Relaxed structures: Ibam SiSe2(010) on P21/c As2Se3(010)

3 cells of SiSe2(010) on 2 of As2Se3(010), with [101] along [100]; the film is strained by +2.8% and −3.7% in the plane and +1.4% along its normal. The learned potential PET-MAD placed the film on the substrate, for up to three pairs of terminations. DFT then relaxed up to 6 Å on each side of the interface, with the rest of the substrate held and the rest of the film rigid, and the same atoms of each slab alone.

The interface (40 As, 108 Se and 24 Si atoms), relaxed in r2SCAN+rVV10:
172
Lattice="-8.6126 0 0 -4.197 -12.1222 0 0 0 56" pbc="T T F"
Se -6.19 -1.753 6.517
Se -1.883 -1.753 6.517
Se -10.43 -7.161 6.672
Se -6.124 -7.161 6.672
As -4.65 -0.072 7.366
As -0.344 -0.072 7.366
As -8.87 -8.825 7.509
As -4.563 -8.825 7.509
Se -8.172 -4.483 7.566
Se -3.866 -4.483 7.566
Se -10.278 -10.549 8.505
Se -5.971 -10.549 8.505
As -6.758 -2.776 8.6
As -2.452 -2.776 8.6
As -6.758 -6.098 8.719
As -2.452 -6.098 8.719
Se -8.332 -1.118 9.424
Se -4.026 -1.118 9.424
Se -8.287 -7.797 9.601
Se -3.981 -7.797 9.601
Se -8.686 -4.201 11.501
Se -4.38 -4.201 11.501
Se -8.632 -10.938 11.786
Se -4.326 -10.938 11.786
As -10.194 -5.927 12.348
As -5.888 -5.927 12.348
As -10.201 -9.264 12.567
As -5.895 -9.264 12.567
Se -6.698 -1.472 12.613
Se -2.392 -1.472 12.613
Se -8.796 -7.533 13.574
Se -4.49 -7.533 13.574
As -8.103 -3.203 13.62
As -3.797 -3.203 13.62
As -12.293 -11.988 13.838
As -7.986 -11.988 13.838
Se -6.534 -4.877 14.401
Se -2.227 -4.877 14.401
Se -10.785 -10.262 14.686
Se -6.478 -10.262 14.686
Se -6.331 -1.86 16.492
Se -2.025 -1.86 16.492
Se -10.582 -7.246 16.777
Se -6.276 -7.246 16.777
As -4.823 -0.134 17.34
As -0.517 -0.134 17.34
As -9.013 -8.92 17.558
As -4.707 -8.92 17.558
Se -8.32 -4.589 17.604
Se -4.013 -4.589 17.604
Se -10.418 -10.65 18.565
Se -6.112 -10.65 18.565
As -6.914 -2.859 18.611
As -2.608 -2.859 18.611
As -6.922 -6.195 18.829
As -2.615 -6.195 18.829
Se -8.484 -1.185 19.392
Se -4.177 -1.185 19.392
Se -8.43 -7.921 19.677
Se -4.123 -7.921 19.677
Se -8.686 -4.201 21.483
Se -4.38 -4.201 21.483
Se -8.632 -10.938 21.768
Se -4.326 -10.938 21.768
As -10.194 -5.927 22.331
As -5.888 -5.927 22.331
As -10.201 -9.264 22.549
As -5.895 -9.264 22.549
Se -6.698 -1.472 22.595
Se -2.392 -1.472 22.595
Se -8.796 -7.533 23.556
Se -4.49 -7.533 23.556
As -8.103 -3.203 23.602
As -3.797 -3.203 23.602
As -12.293 -11.988 23.82
As -7.986 -11.988 23.82
Se -6.534 -4.877 24.383
Se -2.227 -4.877 24.383
Se -10.785 -10.262 24.668
Se -6.478 -10.262 24.668
Se -6.168 -1.827 26.568
Se -1.845 -1.827 26.599
Se -6.095 -7.179 26.747
Se -10.419 -7.175 26.755
As -4.649 -0.098 27.394
As -0.331 -0.1 27.438
As -8.85 -8.874 27.458
As -4.538 -8.867 27.503
Se -8.158 -4.534 27.697
Se -3.84 -4.531 27.707
Se -10.238 -10.581 28.526
Se -5.946 -10.579 28.533
As -6.743 -2.809 28.683
As -2.454 -2.794 28.712
As -6.738 -6.2 28.835
As -2.425 -6.195 28.852
Se -8.295 -1.113 29.519
Se -4.019 -1.088 29.488
Se -8.262 -7.936 29.587
Se -3.954 -7.915 29.632
Se -6.143 -11.043 32.217
Se -10.921 -10.728 32.244
Se -6.212 -2.978 32.272
Se -2.348 -2.778 32.291
Se -6.663 -6.787 32.401
Se -10.574 -6.867 32.464
Si -4.231 -10.911 33.457
Si -4.288 -2.841 33.496
Si -2.147 -0.813 33.461
Si -10.748 -8.87 33.552
Si -8.605 -6.842 33.609
Si -6.442 -4.841 33.573
Se -8.812 -0.737 34.65
Se -4.088 -9.012 34.725
Se -8.793 -8.811 34.749
Se -4.1 -0.884 34.652
Se -8.376 -4.898 34.79
Se -4.494 -4.732 34.76
Se -10.486 -10.996 37.183
Se -6.603 -10.817 37.19
Se -6.216 -6.956 37.183
Se -10.945 -6.776 37.19
Se -1.946 -2.915 37.183
Se -6.676 -2.735 37.19
Si -8.546 -10.902 38.388
Si -6.41 -8.885 38.393
Si -4.276 -6.862 38.388
Si -2.14 -4.845 38.393
Si -8.619 -2.821 38.388
Si -6.483 -0.804 38.393
Se -8.35 -8.972 39.595
Se -4.468 -8.792 39.594
Se -4.08 -4.931 39.595
Se -8.81 -4.752 39.594
Se -8.423 -0.891 39.595
Se -4.54 -0.711 39.594
Se -6.18 -10.996 42.071
Se -10.909 -10.817 42.077
Se -10.522 -6.956 42.071
Se -6.639 -6.776 42.077
Se -6.253 -2.915 42.071
Se -2.369 -2.735 42.077
Si -4.24 -10.902 43.275
Si -10.716 -8.885 43.281
Si -8.582 -6.862 43.275
Si -6.446 -4.845 43.281
Si -4.313 -2.821 43.275
Si -2.177 -0.804 43.281
Se -4.044 -8.972 44.482
Se -8.774 -8.792 44.482
Se -8.387 -4.931 44.482
Se -4.504 -4.752 44.482
Se -4.117 -0.891 44.482
Se -8.847 -0.711 44.482
Se -10.482 -11.003 47.004
Se -6.613 -10.813 47.008
Se -6.212 -6.963 47.004
Se -10.956 -6.773 47.008
Se -1.942 -2.922 47.004
Se -6.686 -2.732 47.008
Si -8.551 -10.906 48.215
Si -6.414 -8.887 48.217
Si -4.281 -6.865 48.215
Si -2.144 -4.846 48.217
Si -8.623 -2.824 48.215
Si -6.487 -0.805 48.217
Se -8.337 -8.99 49.437
Se -4.491 -8.777 49.44
Se -4.067 -4.949 49.437
Se -8.834 -4.736 49.44
Se -8.41 -0.909 49.437
Se -4.564 -0.696 49.44

The strained slab of Ibam SiSe2(010) alone (48 Se and 24 Si atoms), relaxed in r2SCAN+rVV10:
72
Lattice="-8.6126 0 0 -4.197 -12.1222 0 0 0 30.24" pbc="T T F"
Se -6.156 -11.017 6.528
Se -10.927 -10.791 6.526
Se -10.498 -6.976 6.528
Se -6.657 -6.751 6.526
Se -6.229 -2.935 6.528
Se -2.388 -2.71 6.526
Si -4.235 -10.905 7.75
Si -10.712 -8.885 7.757
Si -8.577 -6.865 7.75
Si -6.442 -4.844 7.757
Si -4.308 -2.823 7.75
Si -2.173 -0.803 7.757
Se -4.041 -8.977 8.963
Se -8.77 -8.793 8.96
Se -8.383 -4.937 8.962
Se -4.5 -4.753 8.961
Se -4.114 -0.895 8.962
Se -8.843 -0.711 8.961
Se -10.48 -10.997 11.467
Se -6.596 -10.817 11.474
Se -6.21 -6.956 11.467
Se -10.939 -6.776 11.474
Se -1.94 -2.915 11.467
Se -6.669 -2.736 11.474
Si -8.54 -10.902 12.672
Si -6.404 -8.886 12.677
Si -4.27 -6.862 12.672
Si -2.134 -4.845 12.677
Si -8.613 -2.821 12.672
Si -6.476 -0.804 12.677
Se -8.344 -8.973 13.879
Se -4.461 -8.793 13.879
Se -4.074 -4.932 13.879
Se -8.804 -4.752 13.879
Se -8.417 -0.891 13.879
Se -4.534 -0.711 13.879
Se -6.173 -10.997 16.355
Se -10.903 -10.817 16.362
Se -10.516 -6.956 16.355
Se -6.633 -6.776 16.362
Se -6.246 -2.915 16.355
Se -2.363 -2.736 16.362
Si -4.233 -10.902 17.56
Si -10.71 -8.886 17.565
Si -8.576 -6.862 17.56
Si -6.44 -4.845 17.565
Si -4.306 -2.821 17.56
Si -2.17 -0.804 17.565
Se -4.037 -8.973 18.767
Se -8.768 -8.793 18.766
Se -8.38 -4.932 18.767
Se -4.498 -4.752 18.766
Se -4.11 -0.891 18.767
Se -8.84 -0.711 18.766
Se -10.475 -11.003 21.288
Se -6.606 -10.814 21.292
Se -6.205 -6.963 21.288
Se -10.949 -6.773 21.292
Se -1.936 -2.922 21.288
Se -6.679 -2.732 21.292
Si -8.544 -10.906 22.5
Si -6.408 -8.887 22.502
Si -4.274 -6.865 22.5
Si -2.138 -4.846 22.502
Si -8.617 -2.825 22.5
Si -6.48 -0.806 22.502
Se -8.331 -8.99 23.722
Se -4.485 -8.777 23.724
Se -4.061 -4.95 23.722
Se -8.828 -4.737 23.724
Se -8.404 -0.909 23.722
Se -4.558 -0.696 23.724
